Relaxed structures: In0.375Al0.1875Ga0.4375As/GaAs0.125Sb0.875 on InP(001)

Each layer is strained to the substrate's lattice, and an alloy is one quasirandom cell.

A superlattice of the two layers (Al5As28Ga36In7Sb20), relaxed in r2SCAN:
96
Lattice="8.3226 0 0 0 8.3226 0 0 0 35.8455" pbc="T T T"
Ga 4.114 4.09 0.579
Ga 4.141 0.057 0.673
Al 0.037 4.169 0.675
Al 0.016 8.31 0.779
As 6.216 4.22 1.932
As 2.101 4.137 2.049
As 2.105 0.022 2.141
As 6.216 8.253 2.065
Ga 6.212 6.186 3.434
Ga 2.092 2.123 3.511
In 6.239 2.125 3.528
Ga 2.107 6.199 3.455
As 8.32 6.136 4.803
As 4.161 6.145 4.852
As 0.117 2.178 4.973
As 4.052 2.178 4.985
Al 0.031 4.206 6.361
Ga 4.121 4.204 6.383
In 0.039 8.27 6.366
In 4.122 8.282 6.392
As 6.246 4.171 7.694
As 2.07 4.276 7.817
As 6.249 0.004 7.886
As 2.075 8.214 8.008
In 2.076 2.132 9.388
In 6.242 2.139 9.379
Ga 2.081 6.193 9.391
In 6.246 6.195 9.378
As 0.105 6.21 10.872
As 4.062 6.209 10.863
As 4.162 2.106 10.98
As 8.317 2.106 10.989
Al 0.03 8.285 12.244
Al 0.021 4.194 12.308
Ga 4.13 4.198 12.32
Ga 4.121 8.281 12.259
As 6.244 4.276 13.643
As 6.245 8.202 13.56
As 2.071 4.168 13.717
As 2.07 8.316 13.676
In 6.242 2.045 15.055
Ga 2.084 2.073 15.067
Ga 2.074 6.251 15.085
Ga 6.247 6.274 15.1
As 0.106 2.054 16.529
As 4.059 2.056 16.524
As 0.017 6.268 16.507
As 4.143 6.271 16.465
Ga 4.139 4.179 17.81
Ga 0.108 0.013 17.95
Ga 0.026 4.152 17.85
Ga 4.061 8.312 17.914
As 2.104 0.012 19.433
Sb 6.226 0.023 19.409
Sb 6.223 4.134 19.389
Sb 2.103 4.17 19.429
Ga 2.165 2.002 20.945
Ga 6.243 6.237 20.93
Ga 2.088 6.346 20.886
Ga 6.141 2.08 21.027
Sb 0.009 2.066 22.484
As 4.138 2.063 22.479
Sb 0.013 6.258 22.484
Sb 4.155 6.254 22.483
Ga 4.164 0.093 23.982
Ga 4.15 4.064 23.962
Ga 0.013 4.16 24.05
Ga 8.319 0.002 24.072
Sb 2.101 0.014 25.605
Sb 6.221 0.017 25.609
Sb 2.102 4.145 25.603
Sb 6.225 4.146 25.607
Ga 2.082 2.081 27.194
Ga 6.245 2.068 27.214
Ga 2.097 6.239 27.175
Ga 6.228 6.256 27.197
Sb 0.016 2.064 28.781
Sb 4.151 2.064 28.779
Sb 0.016 6.258 28.788
Sb 4.147 6.26 28.786
Ga 8.321 4.143 30.349
Ga 4.167 4.159 30.324
Ga 0.095 0.021 30.424
Ga 4.077 0.005 30.401
As 2.104 0.036 31.891
Sb 6.229 0.021 31.911
Sb 2.1 4.137 31.903
Sb 6.225 4.135 31.927
Ga 2.085 6.351 33.315
Ga 2.174 1.986 33.457
Ga 6.25 6.25 33.451
Ga 6.136 2.064 33.551
Sb 4.122 6.27 34.947
Sb 0.016 2.041 34.99
As 4.134 2.041 35.004
Sb 0.052 6.277 34.959
